Relaxed surfaces of NbGaSi (Cmcm)

Miller indices refer to the conventional cell with roughly a = 3.6 Å, b = 14.1 Å, c = 3.6 Å. A slab's termination, or an adsorbate's site, needn't be the most stable one. Unless it was free, the lattice is the bulk crystal's, which may come from another functional.

A (010) slab (4 Ga, 4 Nb and 4 Si atoms), relaxed in RPBE:
12
Lattice="3.6503 0 0 0 3.6769 0 0 0 27.374" pbc="T T F"
Si 0 0.919 7.495
Nb 1.825 2.758 7.941
Ga 1.825 0.919 10.106
Ga 0 2.758 10.107
Nb 0 0.919 12.322
Si 1.825 2.758 12.857
Si 1.825 0.919 14.517
Nb 0 2.758 15.052
Ga 0 0.919 17.267
Ga 1.825 2.758 17.268
Nb 1.825 0.919 19.433
Si 0 2.758 19.879

A (010) slab with H added as an adsorbate (8 Ga, 1 H, 8 Nb and 8 Si atoms), relaxed in RPBE with the first 16 atoms held:
25
Lattice="3.6503 3.6769 0 -3.6503 3.6769 0 0 0 27.374" pbc="T T F"
Si 0 0.919 6.245
Si 0 4.596 6.245
Nb -1.825 2.758 6.691
Nb 1.825 2.758 6.691
Ga 0 2.758 8.857
Ga -1.825 4.596 8.856
Ga 1.825 4.596 8.856
Ga 0 6.435 8.857
Nb 0 0.919 11.072
Nb 0 4.596 11.072
Si -1.825 2.758 11.607
Si 1.825 2.758 11.607
Si -1.825 4.596 13.267
Si 1.825 4.596 13.267
Nb 0 2.758 13.802
Nb 0 6.435 13.802
Ga 0 0.925 16.043
Ga -1.815 2.758 16.045
Ga 1.815 2.758 16.045
Ga 0 4.59 16.043
Nb -1.825 4.596 18.192
Nb 1.825 4.596 18.192
Si 0 6.435 18.46
Si 0 2.758 19.063
H 0 2.758 20.597

A (010) slab with H added as an adsorbate (8 Ga, 1 H, 8 Nb and 8 Si atoms), relaxed in RPBE with the first 16 atoms held:
25
Lattice="3.6503 3.6769 0 -3.6503 3.6769 0 0 0 27.374" pbc="T T F"
Si 0 0.919 6.245
Si 0 4.596 6.245
Nb -1.825 2.758 6.691
Nb 1.825 2.758 6.691
Ga 0 2.758 8.857
Ga -1.825 4.596 8.856
Ga 1.825 4.596 8.856
Ga 0 6.435 8.857
Nb 0 0.919 11.072
Nb 0 4.596 11.072
Si -1.825 2.758 11.607
Si 1.825 2.758 11.607
Si -1.825 4.596 13.267
Si 1.825 4.596 13.267
Nb 0 2.758 13.802
Nb 0 6.435 13.802
Ga 0.003 0.918 16.022
Ga -1.823 2.757 16.025
Ga 1.826 2.755 16.024
Ga 0.001 4.595 16.022
Nb -1.823 4.596 18.152
Nb 1.829 4.597 18.254
Si 0.002 2.758 18.61
Si 0.003 6.435 18.611
H 1.821 4.613 20.069

A (010) slab with H added as an adsorbate (8 Ga, 1 H, 8 Nb and 8 Si atoms), relaxed in RPBE with the first 16 atoms held:
25
Lattice="3.6503 3.6769 0 -3.6503 3.6769 0 0 0 27.374" pbc="T T F"
Si 0 0.919 6.245
Si 0 4.596 6.245
Nb -1.825 2.758 6.691
Nb 1.825 2.758 6.691
Ga 0 2.758 8.857
Ga -1.825 4.596 8.856
Ga 1.825 4.596 8.856
Ga 0 6.435 8.857
Nb 0 0.919 11.072
Nb 0 4.596 11.072
Si -1.825 2.758 11.607
Si 1.825 2.758 11.607
Si -1.825 4.596 13.267
Si 1.825 4.596 13.267
Nb 0 2.758 13.802
Nb 0 6.435 13.802
Ga -0.013 0.933 16.032
Ga -1.832 2.768 16.024
Ga 1.81 2.771 16.033
Ga -0.011 4.605 16.021
Nb 1.843 4.585 18.132
Nb -1.775 4.545 18.267
Si 0.012 6.422 18.512
Si -0.015 2.776 18.824
H -1.015 3.788 19.896

A (010) slab (8 Ga, 8 Nb and 8 Si atoms), relaxed in RPBE with the first 16 atoms held:
24
Lattice="3.6503 3.6769 0 -3.6503 3.6769 0 0 0 27.374" pbc="T T F"
Si 0 0.919 6.245
Si 0 4.596 6.245
Nb -1.825 2.758 6.691
Nb 1.825 2.758 6.691
Ga 0 2.758 8.857
Ga -1.825 4.596 8.856
Ga 1.825 4.596 8.856
Ga 0 6.435 8.857
Nb 0 0.919 11.072
Nb 0 4.596 11.072
Si -1.825 2.758 11.607
Si 1.825 2.758 11.607
Si -1.825 4.596 13.267
Si 1.825 4.596 13.267
Nb 0 2.758 13.802
Nb 0 6.435 13.802
Ga 0 0.919 16.011
Ga -1.825 2.758 16.011
Ga 1.825 2.758 16.011
Ga 0 4.596 16.011
Nb -1.825 4.596 18.173
Nb 1.825 4.596 18.173
Si 0 2.758 18.604
Si 0 6.435 18.603

A (131) slab (8 Ga, 8 Nb and 8 Si atoms), relaxed in RPBE:
24
Lattice="5.1812 0 0 -1.3235 8.1179 0 0 0 21.9456" pbc="T T F"
Si 3.178 3.036 7.341
Ga -0.702 5.983 7.334
Ga 1.864 5.934 7.354
Si 4.463 0.9 7.524
Nb 1.9 0.495 7.687
Nb 0.606 3.25 7.791
Si 0.591 1.613 9.737
Nb 3.196 7.259 9.717
Ga -0.671 4.717 9.781
Ga 1.919 4.682 9.772
Nb 3.219 2.099 9.905
Si 0.611 7.64 10.008
Si 3.247 0.478 11.937
Nb 0.639 6.019 12.04
Nb 0.662 0.859 12.228
Ga 1.939 3.436 12.174
Ga 4.529 3.401 12.165
Si 3.266 6.505 12.209
Nb 3.252 4.868 14.155
Nb 1.957 7.623 14.258
Si -0.605 7.218 14.422
Ga 4.559 2.134 14.612
Ga 1.994 2.184 14.591
Si 0.679 5.082 14.604

A (131) slab with H added as an adsorbate (8 Ga, 1 H, 8 Nb and 8 Si atoms), relaxed in RPBE with the first 12 atoms held:
25
Lattice="5.1812 0 0 -1.3235 8.1179 0 0 0 21.9456" pbc="T T F"
Si 3.178 3.036 6.091
Ga 1.864 5.934 6.104
Ga -0.702 5.983 6.084
Si 4.463 0.9 6.274
Nb 1.9 0.495 6.437
Nb 0.606 3.25 6.541
Si 0.591 1.613 8.487
Ga -0.671 4.717 8.531
Ga 1.919 4.682 8.522
Nb 3.196 7.259 8.467
Nb 3.219 2.099 8.655
Si 0.611 7.64 8.758
Si 3.257 0.473 10.682
Nb 0.639 6.011 10.809
Ga 1.945 3.444 10.89
Ga 4.536 3.38 10.944
Si 3.25 6.475 10.929
Nb 0.67 0.851 10.988
Nb 3.267 4.884 12.903
Nb 1.937 7.692 13.031
Si -0.638 7.187 13.067
Ga 2.021 2.218 13.307
Si 0.688 4.944 13.329
Ga 4.598 2.119 13.434
H 0.465 7.738 14.272

A (131) slab with H added as an adsorbate (8 Ga, 1 H, 8 Nb and 8 Si atoms), relaxed in RPBE with the first 12 atoms held:
25
Lattice="5.1812 0 0 -1.3235 8.1179 0 0 0 21.9456" pbc="T T F"
Si 3.178 3.036 6.091
Ga 1.864 5.934 6.104
Ga -0.702 5.983 6.084
Si 4.463 0.9 6.274
Nb 1.9 0.495 6.437
Nb 0.606 3.25 6.541
Si 0.591 1.613 8.487
Ga -0.671 4.717 8.531
Ga 1.919 4.682 8.522
Nb 3.196 7.259 8.467
Nb 3.219 2.099 8.655
Si 0.611 7.64 8.758
Si 3.25 0.464 10.692
Ga 4.516 3.418 10.843
Nb 0.646 6.002 10.786
Ga 1.927 3.443 10.884
Nb 0.658 0.865 11.007
Si 3.263 6.473 10.953
Nb 3.249 4.803 12.895
Si -0.661 7.153 13.114
Nb 1.893 7.662 13.052
Ga 2.072 2.138 13.3
Ga 4.656 2.362 13.278
Si 0.688 5.13 13.382
H 2.389 0.685 14.367

A (151) slab (8 Ga, 8 Nb and 8 Si atoms), relaxed in RPBE:
24
Lattice="5.1812 0 0 1.2483 9.6303 0 0 0 22.4583" pbc="T T F"
Ga 3.163 8.369 7.831
Nb 1.89 1.372 8.223
Si 4.446 1.741 8.199
Si 3.171 3.808 8.464
Nb 0.603 3.937 8.948
Ga 4.51 6.471 9.01
Ga 1.849 6.481 9.101
Nb 5.766 9.097 9.795
Si 3.142 9.527 10.267
Si 0.542 1.917 10.491
Nb 3.177 2.319 10.795
Ga 1.924 4.791 11.224
Ga 4.506 4.839 11.234
Nb 3.253 7.311 11.663
Si 5.887 7.714 11.967
Si 3.288 0.103 12.191
Nb 0.664 0.534 12.663
Ga 4.58 3.149 13.357
Ga 1.92 3.16 13.449
Nb 5.826 5.693 13.511
Si 3.259 5.822 13.994
Nb 4.54 8.258 14.235
Si 1.984 7.889 14.259
Ga 3.266 1.261 14.627

A (151) slab with H added as an adsorbate (8 Ga, 1 H, 8 Nb and 8 Si atoms), relaxed in RPBE with the first 13 atoms held:
25
Lattice="5.1812 0 0 1.2483 9.6303 0 0 0 22.4583" pbc="T T F"
Ga 3.163 8.369 6.581
Si 4.446 1.741 6.949
Nb 1.89 1.372 6.973
Si 3.171 3.808 7.214
Nb 0.603 3.937 7.698
Ga 4.51 6.471 7.76
Ga 1.849 6.481 7.851
Nb 5.766 9.097 8.545
Si 3.142 9.527 9.017
Si 0.542 1.917 9.241
Nb 3.177 2.319 9.545
Ga 1.924 4.791 9.974
Ga 4.506 4.839 9.984
Nb 3.253 7.308 10.406
Si 5.888 7.711 10.734
Si 3.293 0.107 10.943
Nb 0.656 0.53 11.417
Ga 1.878 3.119 12.125
Ga 4.541 3.152 12.148
Nb 5.821 5.69 12.274
Si 3.26 5.827 12.753
Si 1.988 7.899 13.042
Nb 4.549 8.265 13.023
Ga 3.234 1.261 13.33
H 4.49 9.493 14.525

A (151) slab with H added as an adsorbate (8 Ga, 1 H, 8 Nb and 8 Si atoms), relaxed in RPBE with the first 13 atoms held:
25
Lattice="5.1812 0 0 1.2483 9.6303 0 0 0 22.4583" pbc="T T F"
Ga 3.163 8.369 6.581
Si 4.446 1.741 6.949
Nb 1.89 1.372 6.973
Si 3.171 3.808 7.214
Nb 0.603 3.937 7.698
Ga 4.51 6.471 7.76
Ga 1.849 6.481 7.851
Nb 5.766 9.097 8.545
Si 3.142 9.527 9.017
Si 0.542 1.917 9.241
Nb 3.177 2.319 9.545
Ga 1.924 4.791 9.974
Ga 4.506 4.839 9.984
Nb 3.255 7.31 10.415
Si 5.874 7.679 10.673
Si 3.281 0.11 10.963
Nb 0.647 0.53 11.413
Ga 4.572 3.15 12.107
Ga 1.916 3.125 12.196
Nb 5.836 5.718 12.277
Si 3.261 5.767 12.7
Si 1.982 7.935 12.961
Nb 4.53 8.286 13.035
Ga 3.282 1.266 13.453
H 3.144 8.342 14.308

A (151) slab with H added as an adsorbate (8 Ga, 1 H, 8 Nb and 8 Si atoms), relaxed in RPBE with the first 13 atoms held:
25
Lattice="5.1812 0 0 1.2483 9.6303 0 0 0 22.4583" pbc="T T F"
Ga 3.163 8.369 6.581
Si 4.446 1.741 6.949
Nb 1.89 1.372 6.973
Si 3.171 3.808 7.214
Nb 0.603 3.937 7.698
Ga 4.51 6.471 7.76
Ga 1.849 6.481 7.851
Nb 5.766 9.097 8.545
Si 3.142 9.527 9.017
Si 0.542 1.917 9.241
Nb 3.177 2.319 9.545
Ga 1.924 4.791 9.974
Ga 4.506 4.839 9.984
Nb 3.26 7.302 10.347
Si 5.898 7.74 10.739
Si 3.281 0.109 10.957
Nb 0.675 0.527 11.423
Ga 4.57 3.17 12.137
Ga 1.913 3.176 12.179
Nb 5.824 5.706 12.249
Si 3.248 5.891 12.714
Si 1.926 7.931 13.063
Nb 4.523 8.318 13.058
Ga 3.269 1.302 13.399
H 5.934 8.366 14.345
